Relaxed structures from a DFT study of Ru(acac)3 adsorbed on hydroxylated monoclinic ZrO2(-111), with 4.5 bridging OH per nm²

They can include metastable forms and reference structures, such as a clean host or a free molecule. Learned potentials proposed many of the starting structures, and made any amorphous part.

A slab (C15H37O110RuZr48, net moment 1 μB), relaxed in r2SCAN+rVV10 with the first 60 atoms held:
211
Lattice="14.6517 0 0 -6.0015 12.1076 0 0 0 34" pbc="T T F"
H 1.131 1.659 5
H 8.457 1.659 5
H -1.87 7.713 5
H 5.456 7.713 5
H 4.787 4.628 5.131
H 12.113 4.628 5.131
H 1.786 10.682 5.131
H 9.112 10.682 5.131
O 1.123 2.537 5.399
O 8.449 2.537 5.399
O -1.877 8.591 5.399
O 5.449 8.591 5.399
O -1.787 4.908 5.664
O 5.539 4.908 5.664
O -4.788 10.962 5.664
O 2.538 10.962 5.664
O 6.414 1.026 6.315
O 13.74 1.026 6.315
O 3.413 7.08 6.315
O 10.739 7.08 6.315
O 4.381 2.537 6.561
O 11.707 2.537 6.561
Zr -0.782 3.188 6.647
Zr 6.544 3.188 6.647
O 0.921 4.54 6.63
O 8.247 4.54 6.63
O 1.38 8.591 6.561
O 8.706 8.591 6.561
Zr -3.783 9.241 6.647
Zr 3.543 9.241 6.647
O -2.079 10.593 6.63
O 5.247 10.593 6.63
Zr 4.558 0.379 7.045
Zr 11.884 0.379 7.045
Zr 1.557 6.433 7.045
Zr 8.883 6.433 7.045
Zr 2.424 2.998 7.1
Zr 9.75 2.998 7.1
Zr -0.577 9.052 7.1
Zr 6.749 9.052 7.1
O 2.529 0.853 7.176
O 9.855 0.853 7.176
O -0.472 6.906 7.176
O 6.854 6.906 7.176
Zr 0.635 0.092 7.404
Zr 7.96 0.092 7.404
Zr -2.366 6.146 7.404
Zr 4.96 6.146 7.404
O 3.163 4.921 7.742
O 10.489 4.921 7.742
O 0.162 10.975 7.742
O 7.488 10.975 7.742
O 0.56 2.258 8.026
O 7.886 2.258 8.026
O -2.441 8.312 8.026
O 4.885 8.312 8.026
O -1.381 4.368 8.24
O 5.945 4.368 8.24
O -4.381 10.422 8.24
O 2.944 10.422 8.24
O 4.815 0.682 8.99
O 12.134 0.679 8.982
O 1.795 6.745 8.989
O 9.123 6.732 8.995
O 2.855 2.833 9.315
O 10.191 2.848 9.302
O -0.133 8.902 9.329
O 7.197 8.881 9.323
O 7.69 0.147 9.538
O -2.634 6.206 9.545
O 4.702 6.209 9.544
O 0.373 0.142 9.551
Zr 10.147 4.996 9.844
Zr 7.156 11.038 9.845
Zr 2.81 5.019 9.869
Zr -0.177 11.048 9.858
O 0.897 4.309 10.026
O 8.216 4.308 10.011
O -2.107 10.368 10.009
O 5.232 10.361 9.997
Zr 8.267 2.151 10.124
Zr 0.946 2.156 10.164
Zr -2.057 8.22 10.166
Zr 5.27 8.209 10.173
Zr 3.246 10.817 10.244
Zr -1.092 4.767 10.258
Zr 6.226 4.762 10.27
Zr -4.095 10.809 10.268
O -1.05 2.623 10.405
O 6.29 2.612 10.447
O -4.054 8.663 10.424
O 3.288 8.685 10.417
Zr 4.349 1.925 10.572
Zr 11.683 1.937 10.566
Zr 1.368 7.973 10.613
Zr 8.669 7.971 10.607
O 9.818 0.721 10.845
O 2.5 0.711 10.886
O -0.524 6.781 10.891
O 6.803 6.754 10.912
O 4.302 4.075 11.066
O 11.631 4.086 11.103
O 1.321 10.144 11.117
O 8.626 10.121 11.128
O 12.712 0.194 11.429
O 5.393 0.196 11.473
O 9.695 6.227 11.464
O 2.388 6.289 11.459
O 8.643 2.587 12.131
O 1.199 2.503 12.183
O -1.762 8.64 12.188
O 5.6 8.629 12.185
O -0.729 4.665 12.389
O -3.736 10.713 12.399
O 3.631 10.754 12.38
O 6.552 4.655 12.458
O 4.044 2.003 12.69
O 11.34 2 12.668
O 8.329 8.025 12.723
O 0.986 8.08 12.726
Zr 9.593 0.74 12.988
Zr 2.208 0.77 13.026
Zr -0.805 6.84 13.021
Zr 6.521 6.817 13.064
O 7.656 0.08 13.236
O 0.334 0.002 13.319
Zr 4.672 3.918 13.308
Zr 12.102 3.916 13.318
O -2.689 6.076 13.28
O 4.631 6.062 13.318
Zr 1.758 10.018 13.292
Zr 12.962 0.482 13.367
Zr 5.634 0.55 13.421
Zr 9.928 6.534 13.406
Zr 9.075 9.961 13.35
Zr 2.584 6.578 13.495
O 2.651 4.401 13.596
Zr 8.055 3.688 13.665
O 3.253 8.523 13.721
O -1.079 2.378 13.79
Zr 0.637 3.759 13.761
O -4.075 8.432 13.798
Zr -2.378 9.817 13.778
Zr 4.976 9.803 13.766
O 7.112 10.428 13.821
O 6.303 2.511 13.918
O 10.145 4.373 13.879
O -0.188 10.496 13.893
O 8.05 5.808 14.124
O 0.688 5.917 14.135
O -2.235 11.962 14.093
O 5.108 11.962 14.12
O 9.042 2.001 14.706
O 1.683 2.06 14.739
O -1.377 8.122 14.764
O 5.876 8.082 14.774
O -1.291 4.363 15.045
O -4.235 10.43 15.043
O 3.036 10.498 15.024
H 9.837 2.327 15.141
H -0.593 8.474 15.2
H 2.392 2.337 15.341
H 5.246 7.555 15.286
O 4.78 4.081 15.381
H -1.298 5.255 15.413
H -4.227 11.317 15.421
H 3.028 11.388 15.397
H 4.293 4.876 15.682
O 3.14 6.454 15.754
H 0.715 7.364 16.019
H 1.832 8.759 16.041
H 0.196 10.934 16.129
C 1.467 7.895 16.607
O 5.507 1.301 16.66
H 9.62 3.977 16.838
C 2.611 6.945 16.803
H 1.053 1.298 16.891
C 6.569 0.704 17.081
O 7.107 3.616 17.138
C 0.473 11.319 17.115
O 3.201 2.736 17.22
Ru 5.156 3.191 17.202
C 7.986 2.722 17.395
H 1.408 10.858 17.426
C 7.742 1.345 17.473
H 1.03 8.236 17.544
H 10.118 2.465 17.646
C 9.37 3.255 17.618
H 8.581 0.714 17.735
O 4.659 5.107 17.664
H -0.329 11.038 17.804
C 1.217 1.678 17.902
H 0.647 2.609 17.97
C 2.67 1.976 18.108
C 2.974 6.633 18.126
C 3.878 5.639 18.511
H 0.837 0.972 18.637
H 9.392 3.799 18.566
H 2.406 7.117 18.909
O 5.454 2.529 19.053
C 3.327 1.471 19.237
C 4.623 1.775 19.666
H 2.741 0.835 19.887
C 3.914 5.167 19.936
H 3.401 4.203 20.01
H 4.947 5.007 20.246
H 3.421 5.869 20.606
H 6.066 0.709 20.809
C 5.126 1.24 20.975
H 4.41 0.576 21.452
H 5.346 2.073 21.646

A slab (C15H37O110RuZr48, net moment 1 μB), relaxed in r2SCAN+rVV10 with the first 60 atoms held:
211
Lattice="14.6517 0 0 -6.0015 12.1076 0 0 0 34" pbc="T T F"
H 1.131 1.659 5
H 8.457 1.659 5
H -1.87 7.713 5
H 5.456 7.713 5
H 4.787 4.628 5.131
H 12.113 4.628 5.131
H 1.786 10.682 5.131
H 9.112 10.682 5.131
O 1.123 2.537 5.399
O 8.449 2.537 5.399
O -1.877 8.591 5.399
O 5.449 8.591 5.399
O -1.787 4.908 5.664
O 5.539 4.908 5.664
O -4.788 10.962 5.664
O 2.538 10.962 5.664
O 6.414 1.026 6.315
O 13.74 1.026 6.315
O 3.413 7.08 6.315
O 10.739 7.08 6.315
O 4.381 2.537 6.561
O 11.707 2.537 6.561
Zr -0.782 3.188 6.647
Zr 6.544 3.188 6.647
O 0.921 4.54 6.63
O 8.247 4.54 6.63
O 1.38 8.591 6.561
O 8.706 8.591 6.561
Zr -3.783 9.241 6.647
Zr 3.543 9.241 6.647
O -2.079 10.593 6.63
O 5.247 10.593 6.63
Zr 4.558 0.379 7.045
Zr 11.884 0.379 7.045
Zr 1.557 6.433 7.045
Zr 8.883 6.433 7.045
Zr 2.424 2.998 7.1
Zr 9.75 2.998 7.1
Zr -0.577 9.052 7.1
Zr 6.749 9.052 7.1
O 2.529 0.853 7.176
O 9.855 0.853 7.176
O -0.472 6.906 7.176
O 6.854 6.906 7.176
Zr 0.635 0.092 7.404
Zr 7.96 0.092 7.404
Zr -2.366 6.146 7.404
Zr 4.96 6.146 7.404
O 3.163 4.921 7.742
O 10.489 4.921 7.742
O 0.162 10.975 7.742
O 7.488 10.975 7.742
O 0.56 2.258 8.026
O 7.886 2.258 8.026
O -2.441 8.312 8.026
O 4.885 8.312 8.026
O -1.381 4.368 8.24
O 5.945 4.368 8.24
O -4.381 10.422 8.24
O 2.944 10.422 8.24
O 4.803 0.68 8.986
O 12.128 0.68 8.985
O 1.803 6.737 8.986
O 9.122 6.734 8.989
O 2.865 2.84 9.315
O 10.189 2.843 9.316
O -0.134 8.895 9.318
O 7.191 8.893 9.32
O 0.367 0.148 9.546
O 7.694 0.149 9.546
O -2.633 6.205 9.544
O 4.695 6.206 9.547
Zr 2.825 4.992 9.841
Zr 10.148 4.997 9.846
Zr -0.175 11.046 9.842
Zr 7.151 11.045 9.844
O 0.897 4.306 10.005
O 8.222 4.308 10.015
O -2.103 10.361 10.006
O 5.223 10.36 10.007
Zr 0.938 2.162 10.166
Zr 8.264 2.163 10.171
Zr -2.064 8.216 10.167
Zr 5.268 8.215 10.176
Zr -1.091 4.764 10.258
Zr 6.234 4.77 10.268
Zr -4.093 10.816 10.26
Zr 3.238 10.819 10.262
O -1.049 2.617 10.421
O 6.277 2.619 10.423
O -4.05 8.671 10.421
O 3.28 8.67 10.432
Zr 4.349 1.933 10.581
Zr 11.672 1.932 10.578
Zr 1.348 7.983 10.584
Zr 8.671 7.981 10.593
O 2.482 0.721 10.879
O 9.808 0.721 10.881
O -0.521 6.772 10.881
O 6.803 6.776 10.9
O 4.305 4.083 11.106
O 11.634 4.084 11.106
O 1.312 10.137 11.112
O 8.633 10.136 11.116
O 5.377 0.188 11.438
O 12.698 0.193 11.432
O 2.364 6.239 11.437
O 9.707 6.248 11.444
O 1.238 2.561 12.193
O 8.565 2.556 12.197
O -1.757 8.618 12.191
O 5.593 8.632 12.203
O -0.717 4.662 12.393
O 6.599 4.661 12.401
O -3.715 10.72 12.392
O 3.62 10.727 12.4
O 4.008 2.004 12.683
O 11.339 2.002 12.683
O 0.997 8.054 12.689
O 8.342 8.055 12.696
Zr 2.221 0.766 13.016
Zr 9.548 0.769 13.026
Zr -0.785 6.817 13.018
Zr 6.54 6.826 13.06
O 0.326 0.024 13.256
O 7.657 0.012 13.269
Zr 4.756 3.922 13.327
Zr 12.076 3.926 13.319
O -2.682 6.077 13.256
O 4.636 6.062 13.257
Zr 1.762 9.977 13.318
Zr 9.074 9.981 13.331
Zr 5.628 0.486 13.373
Zr 12.944 0.494 13.368
Zr 2.614 6.537 13.373
Zr 9.942 6.551 13.388
O -1.072 2.392 13.804
O 6.256 2.38 13.781
Zr 0.622 3.733 13.78
Zr 7.95 3.737 13.788
O 10.121 4.371 13.849
O 3.248 8.445 13.753
O -4.068 8.459 13.802
Zr -2.365 9.803 13.772
Zr 4.972 9.799 13.786
O 7.114 10.462 13.825
O 2.788 4.369 13.861
O -0.2 10.434 13.873
O 0.754 5.888 14.11
O 8.092 5.876 14.089
O -2.23 11.955 14.107
O 5.088 11.964 14.131
O 1.639 2.008 14.767
O 8.959 2.014 14.772
O -1.372 8.07 14.773
O 5.957 8.096 14.752
O -1.297 4.4 15.034
O 6.046 4.367 15.035
O 3.069 10.408 15.042
O -4.242 10.484 15.023
H 2.41 2.313 15.258
H 9.72 2.299 15.29
H -0.597 8.387 15.25
H -1.312 5.288 15.409
H 3.066 11.283 15.448
H -4.228 11.38 15.38
H 6.042 5.166 15.578
H 5.639 7.65 15.556
H 3.173 5.657 15.833
H 2.972 7.446 15.845
H 10.077 5.531 15.885
H 10.935 7.13 15.948
C 2.91 6.527 16.446
H 7.297 10.864 16.367
C 10.279 6.43 16.474
H 9.753 9.023 16.618
H 1.889 6.408 16.801
C 9.003 7.07 16.932
C 8.931 8.454 17.032
O 8.057 6.245 17.219
O 5.128 6.686 17.197
C 7.794 10.671 17.325
H 8.794 11.097 17.268
H 10.826 6.083 17.357
C 7.841 9.188 17.534
C 3.902 6.652 17.561
O 6.84 8.689 18.138
H 7.217 11.145 18.117
H 7.039 2.283 18.223
Ru 6.666 6.738 18.548
O 6.4 4.777 18.787
C 3.42 6.763 18.868
H 2.347 6.712 18.987
C 6.982 2.569 19.276
C 7.248 4.04 19.391
H 5.966 2.355 19.61
H 7.688 1.973 19.851
O 8.163 6.863 19.853
C 4.165 7.018 20.023
C 8.355 4.497 20.12
O 5.433 7.119 20.084
C 8.731 5.827 20.341
H 8.964 3.74 20.594
H 10.621 6.744 20.69
C 9.899 6.132 21.234
H 2.386 7.077 21.251
C 3.46 7.223 21.331
H 10.386 5.231 21.598
H 3.661 8.235 21.689
H 3.871 6.536 22.072
H 9.556 6.725 22.084

A slab (H16O104Zr48), relaxed in r2SCAN+rVV10 with the first 60 atoms held:
168
Lattice="14.6517 0 0 -6.0015 12.1076 0 0 0 27" pbc="T T F"
H 1.131 1.659 5
H 8.457 1.659 5
H -1.87 7.713 5
H 5.456 7.713 5
H 4.787 4.628 5.131
H 12.113 4.628 5.131
H 1.786 10.682 5.131
H 9.112 10.682 5.131
O 1.123 2.537 5.399
O 8.449 2.537 5.399
O -1.877 8.591 5.399
O 5.449 8.591 5.399
O -1.787 4.908 5.664
O 5.539 4.908 5.664
O -4.788 10.962 5.664
O 2.538 10.962 5.664
O 6.414 1.026 6.315
O 13.74 1.026 6.315
O 3.413 7.08 6.315
O 10.739 7.08 6.315
O 4.381 2.537 6.561
O 11.707 2.537 6.561
Zr -0.782 3.188 6.647
Zr 6.544 3.188 6.647
O 0.921 4.54 6.63
O 8.247 4.54 6.63
O 1.38 8.591 6.561
O 8.706 8.591 6.561
Zr -3.783 9.241 6.647
Zr 3.543 9.241 6.647
O -2.079 10.593 6.63
O 5.247 10.593 6.63
Zr 4.558 0.379 7.045
Zr 11.884 0.379 7.045
Zr 1.557 6.433 7.045
Zr 8.883 6.433 7.045
Zr 2.424 2.998 7.1
Zr 9.75 2.998 7.1
Zr -0.577 9.052 7.1
Zr 6.749 9.052 7.1
O 2.529 0.853 7.176
O 9.855 0.853 7.176
O -0.472 6.906 7.176
O 6.854 6.906 7.176
Zr 0.635 0.092 7.404
Zr 7.96 0.092 7.404
Zr -2.366 6.146 7.404
Zr 4.96 6.146 7.404
O 3.163 4.921 7.742
O 10.489 4.921 7.742
O 0.162 10.975 7.742
O 7.488 10.975 7.742
O 0.56 2.258 8.026
O 7.886 2.258 8.026
O -2.441 8.312 8.026
O 4.885 8.312 8.026
O -1.381 4.368 8.24
O 5.945 4.368 8.24
O -4.381 10.422 8.24
O 2.944 10.422 8.24
O 4.812 0.691 8.99
O 12.129 0.674 8.984
O 1.792 6.742 8.979
O 9.118 6.728 8.997
O 2.853 2.829 9.307
O 10.19 2.845 9.307
O -0.142 8.907 9.317
O 7.194 8.877 9.329
O 7.692 0.151 9.536
O -2.637 6.206 9.546
O 4.702 6.208 9.541
O 0.374 0.142 9.553
Zr 2.821 4.995 9.84
Zr 10.143 4.994 9.846
Zr 7.157 11.037 9.847
Zr -0.183 11.059 9.854
O 0.902 4.311 10.03
O 8.214 4.305 10.028
O -2.108 10.366 10.014
O 5.235 10.354 10.017
Zr 8.269 2.148 10.127
Zr 0.944 2.155 10.17
Zr -2.064 8.218 10.17
Zr 5.267 8.207 10.175
Zr 3.242 10.816 10.249
Zr -1.089 4.771 10.257
Zr 6.215 4.753 10.285
Zr -4.096 10.81 10.271
O -1.051 2.626 10.404
O -4.056 8.661 10.426
O 3.281 8.684 10.406
O 6.292 2.612 10.453
Zr 4.347 1.939 10.586
Zr 11.685 1.933 10.572
Zr 1.349 8.003 10.571
Zr 8.666 7.966 10.612
O 2.5 0.714 10.891
O 9.821 0.709 10.857
O 6.795 6.745 10.925
O -0.523 6.786 10.882
O 4.29 4.081 11.065
O 11.637 4.085 11.105
O 8.629 10.119 11.131
O 1.316 10.153 11.102
O 12.726 0.199 11.429
O 2.414 6.304 11.409
O 5.389 0.204 11.463
O 9.693 6.226 11.465
O 8.649 2.574 12.134
O 1.191 2.497 12.187
O -1.758 8.636 12.196
O 5.548 8.58 12.206
O -0.71 4.679 12.389
O -3.73 10.715 12.403
O 3.627 10.716 12.389
O 6.519 4.656 12.491
O 4.047 2.007 12.7
O 11.342 1.994 12.671
O 8.32 8.018 12.728
O 1.003 8.082 12.672
Zr 9.594 0.726 13.003
Zr 2.211 0.77 13.033
Zr -0.801 6.847 13.028
Zr 6.52 6.801 13.076
O 7.661 0.064 13.207
O 0.338 0 13.341
Zr 12.102 3.919 13.312
O -2.686 6.076 13.26
Zr 1.753 10.005 13.32
Zr 5.645 0.546 13.406
Zr 12.963 0.479 13.37
Zr 4.661 3.902 13.431
Zr 9.93 6.531 13.408
Zr 2.571 6.565 13.356
Zr 9.08 9.958 13.354
O 4.629 6.051 13.495
O 2.619 4.425 13.585
Zr 8.067 3.673 13.663
O -1.077 2.381 13.786
Zr 0.624 3.76 13.769
O -4.074 8.429 13.785
O 3.234 8.463 13.82
Zr -2.365 9.821 13.79
Zr 4.967 9.792 13.786
O 7.102 10.423 13.789
O 6.328 2.494 13.933
O 10.15 4.37 13.857
O -0.186 10.497 13.872
O 8.052 5.797 14.135
O -2.222 11.965 14.099
O 5.111 11.951 14.119
O 0.725 5.967 14.152
O 9.022 1.986 14.724
O 1.717 2.082 14.746
O -1.37 8.105 14.761
O 5.951 8.111 14.787
O -1.264 4.384 15.021
O -4.225 10.42 15.039
O 3.044 10.495 15.014
H 9.783 2.269 15.242
H 2.527 2.378 15.189
H 5.371 7.585 15.347
H -0.626 8.345 15.322
O 4.542 3.755 15.44
H -1.268 5.263 15.416
H -4.234 11.293 15.447
H 3.033 11.368 15.423
H 3.898 4.297 15.901

The free adsorbate (C15H21O6Ru, net moment 1 μB), relaxed in r2SCAN+rVV10:
43
C15H21O6Ru
Ru -0.191 0.054 0.085
C -3.693 -2.393 0.032
C -2.338 -1.882 0.429
O -2.028 -0.755 -0.062
C -1.542 -2.635 1.31
C -0.321 -2.244 1.854
C 0.35 -3.103 2.885
O 0.315 -1.165 1.58
H -4.448 -1.643 0.276
H -3.941 -3.331 0.522
H -3.719 -2.532 -1.051
H -1.953 -3.573 1.657
H 0.447 -2.54 3.815
H 1.361 -3.342 2.55
H -0.197 -4.023 3.076
C 1.866 -2.55 -2.579
C 1.622 -1.432 -1.606
O 0.412 -1.338 -1.209
C 2.684 -0.606 -1.219
C 2.636 0.483 -0.341
C 3.89 1.255 -0.046
O 1.599 0.914 0.266
H 2.909 -2.618 -2.878
H 1.555 -3.495 -2.13
H 1.245 -2.398 -3.463
H 3.65 -0.832 -1.651
H 4.093 1.214 1.026
H 3.737 2.305 -0.302
H 4.749 0.872 -0.59
C -1.345 3.521 2.304
C -1.034 2.642 1.127
O -0.863 1.417 1.406
C -0.984 3.201 -0.163
C -0.81 2.502 -1.355
C -0.907 3.224 -2.667
O -0.588 1.245 -1.467
H -2.198 3.111 2.846
H -1.559 4.546 2.01
H -0.496 3.512 2.99
H -1.172 4.262 -0.242
H 0.008 3.057 -3.238
H -1.728 2.802 -3.249
H -1.068 4.292 -2.539
